Relaxed structures from a DFT study of BH adsorbed on Rh(211)

They can include metastable forms and reference structures, such as a clean host or a free molecule. Learned potentials proposed many of the starting structures, and made any amorphous part.

A slab (BHRh72), relaxed in rev-vdW-DF2 with the first 36 atoms held:
74
Lattice="10.4379 0 0 -2.0876 10.227 0 0 0 22.5" pbc="T T F"
Rh 9.394 0.852 6
Rh 7.307 2.557 6
Rh 5.219 4.261 6
Rh 3.131 5.966 6
Rh 1.044 7.67 6
Rh -1.044 9.375 6
Rh 3.479 0 6.778
Rh 1.392 1.704 6.778
Rh -0.696 3.409 6.778
Rh 7.654 5.114 6.778
Rh 5.567 6.818 6.778
Rh 3.479 8.523 6.778
Rh 5.915 0.852 7.556
Rh 3.827 2.557 7.556
Rh 1.74 4.261 7.556
Rh -0.348 5.966 7.556
Rh 8.002 7.67 7.556
Rh 5.915 9.375 7.556
Rh 0 0 8.334
Rh 8.35 1.704 8.334
Rh 6.263 3.409 8.334
Rh 4.175 5.114 8.334
Rh 2.088 6.818 8.334
Rh 0 8.523 8.334
Rh 2.436 0.852 9.112
Rh 0.348 2.557 9.112
Rh 8.698 4.261 9.112
Rh 6.611 5.966 9.112
Rh 4.523 7.67 9.112
Rh 2.436 9.375 9.112
Rh 6.959 0 9.89
Rh 4.871 1.704 9.89
Rh 2.783 3.409 9.89
Rh 0.696 5.114 9.89
Rh -1.392 6.818 9.89
Rh 6.959 8.523 9.89
Rh 9.376 0.837 10.638
Rh 1.033 7.65 10.638
Rh -1.055 9.361 10.643
Rh 7.293 2.543 10.653
Rh 5.205 4.244 10.655
Rh 3.121 5.949 10.653
Rh 1.372 1.676 11.401
Rh 9.722 3.385 11.392
Rh 7.634 5.094 11.405
Rh 5.552 6.794 11.405
Rh 3.459 8.498 11.392
Rh 1.368 10.202 11.401
Rh 5.913 0.851 12.176
Rh 3.823 2.552 12.179
Rh 1.739 4.26 12.176
Rh -0.351 5.959 12.18
Rh 7.994 7.66 12.192
Rh 5.909 9.371 12.18
Rh 8.345 1.696 13.029
Rh 6.26 3.408 13.038
Rh 4.174 5.111 13.038
Rh 2.081 6.811 13.029
Rh -0.014 0.069 13.052
Rh 0.071 8.522 13.052
Rh 2.456 0.877 13.718
Rh 0.344 2.576 13.704
Rh 8.677 4.226 13.68
Rh 6.582 5.93 13.711
Rh 4.492 7.642 13.68
Rh 2.455 9.375 13.704
B -1.571 8.729 14.232
Rh 4.858 1.669 14.418
Rh 2.751 3.389 14.418
Rh 0.661 5.07 14.42
Rh 4.835 10.184 14.42
Rh 9.04 6.697 14.537
Rh 6.842 8.492 14.537
H 8.388 8.141 15.504

A slab (BHRh72), relaxed in rev-vdW-DF2 with the first 36 atoms held:
74
Lattice="10.4379 0 0 -2.0876 10.227 0 0 0 22.5" pbc="T T F"
Rh 9.394 0.852 6
Rh 7.307 2.557 6
Rh 5.219 4.261 6
Rh 3.131 5.966 6
Rh 1.044 7.67 6
Rh -1.044 9.375 6
Rh 3.479 0 6.778
Rh 1.392 1.704 6.778
Rh -0.696 3.409 6.778
Rh 7.654 5.114 6.778
Rh 5.567 6.818 6.778
Rh 3.479 8.523 6.778
Rh 5.915 0.852 7.556
Rh 3.827 2.557 7.556
Rh 1.74 4.261 7.556
Rh -0.348 5.966 7.556
Rh 8.002 7.67 7.556
Rh 5.915 9.375 7.556
Rh 0 0 8.334
Rh 8.35 1.704 8.334
Rh 6.263 3.409 8.334
Rh 4.175 5.114 8.334
Rh 2.088 6.818 8.334
Rh 0 8.523 8.334
Rh 2.436 0.852 9.112
Rh 0.348 2.557 9.112
Rh 8.698 4.261 9.112
Rh 6.611 5.966 9.112
Rh 4.523 7.67 9.112
Rh 2.436 9.375 9.112
Rh 6.959 0 9.89
Rh 4.871 1.704 9.89
Rh 2.783 3.409 9.89
Rh 0.696 5.114 9.89
Rh -1.392 6.818 9.89
Rh 6.959 8.523 9.89
Rh 7.288 2.549 10.635
Rh -1.048 9.355 10.635
Rh 9.383 0.838 10.652
Rh 5.206 4.247 10.656
Rh 3.117 5.948 10.657
Rh 1.033 7.655 10.656
Rh 1.366 1.675 11.403
Rh 9.718 3.378 11.403
Rh 7.636 5.091 11.393
Rh 5.546 6.791 11.4
Rh 3.457 8.497 11.4
Rh 1.373 10.205 11.393
Rh 5.923 0.849 12.183
Rh 3.828 2.554 12.18
Rh 1.732 4.252 12.182
Rh -0.351 5.966 12.18
Rh 7.998 7.677 12.183
Rh 5.906 9.364 12.167
Rh 6.268 3.401 13.032
Rh 4.175 5.115 13.043
Rh 2.09 6.818 13.043
Rh -0.009 8.526 13.032
Rh 0.014 0.009 13.068
Rh 8.357 1.72 13.068
Rh 2.449 0.845 13.7
Rh 0.352 2.562 13.729
Rh 8.689 4.273 13.7
Rh 6.597 5.935 13.689
Rh 4.521 7.668 13.697
Rh 2.408 9.356 13.689
Rh 4.844 1.65 14.414
Rh 2.763 3.372 14.416
Rh 0.664 5.085 14.417
Rh 8.998 6.78 14.414
Rh 6.944 8.512 14.434
Rh 4.864 10.21 14.434
B 9.103 0.496 14.657
H 9.396 0.854 15.786

A slab (BHRh72), relaxed in rev-vdW-DF2 with the first 36 atoms held:
74
Lattice="10.4379 0 0 -2.0876 10.227 0 0 0 22.5" pbc="T T F"
Rh 9.394 0.852 6
Rh 7.307 2.557 6
Rh 5.219 4.261 6
Rh 3.131 5.966 6
Rh 1.044 7.67 6
Rh -1.044 9.375 6
Rh 3.479 0 6.778
Rh 1.392 1.704 6.778
Rh -0.696 3.409 6.778
Rh 7.654 5.114 6.778
Rh 5.567 6.818 6.778
Rh 3.479 8.523 6.778
Rh 5.915 0.852 7.556
Rh 3.827 2.557 7.556
Rh 1.74 4.261 7.556
Rh -0.348 5.966 7.556
Rh 8.002 7.67 7.556
Rh 5.915 9.375 7.556
Rh 0 0 8.334
Rh 8.35 1.704 8.334
Rh 6.263 3.409 8.334
Rh 4.175 5.114 8.334
Rh 2.088 6.818 8.334
Rh 0 8.523 8.334
Rh 2.436 0.852 9.112
Rh 0.348 2.557 9.112
Rh 8.698 4.261 9.112
Rh 6.611 5.966 9.112
Rh 4.523 7.67 9.112
Rh 2.436 9.375 9.112
Rh 6.959 0 9.89
Rh 4.871 1.704 9.89
Rh 2.783 3.409 9.89
Rh 0.696 5.114 9.89
Rh -1.392 6.818 9.89
Rh 6.959 8.523 9.89
Rh 9.384 0.835 10.655
Rh 7.302 2.544 10.655
Rh 5.208 4.254 10.655
Rh 3.117 5.952 10.655
Rh 1.037 7.663 10.651
Rh -1.05 9.366 10.651
Rh 1.37 1.682 11.396
Rh 9.714 3.383 11.394
Rh 7.638 5.093 11.402
Rh 5.547 6.785 11.394
Rh 3.462 8.496 11.396
Rh 1.373 10.204 11.393
Rh 5.911 0.851 12.18
Rh 3.827 2.553 12.18
Rh 1.732 4.257 12.173
Rh -0.356 5.974 12.173
Rh 8.012 7.664 12.173
Rh 5.913 9.367 12.173
Rh 8.359 1.681 13.028
Rh 4.151 5.117 13.028
Rh 2.082 6.819 13.038
Rh -0.002 8.52 13.044
Rh -2.086 10.222 13.038
Rh 6.238 3.379 13.054
Rh 2.426 0.838 13.693
Rh 0.337 2.545 13.697
Rh 4.513 7.657 13.697
Rh 2.423 9.363 13.693
Rh 8.726 4.24 13.767
Rh 6.585 5.989 13.768
Rh 4.822 1.645 14.433
Rh 2.745 3.362 14.412
Rh 0.672 5.072 14.413
Rh 9.038 6.808 14.426
Rh 6.923 8.491 14.413
Rh 4.833 10.18 14.412
B 6.918 4.213 14.811
H 6.739 3.995 15.985
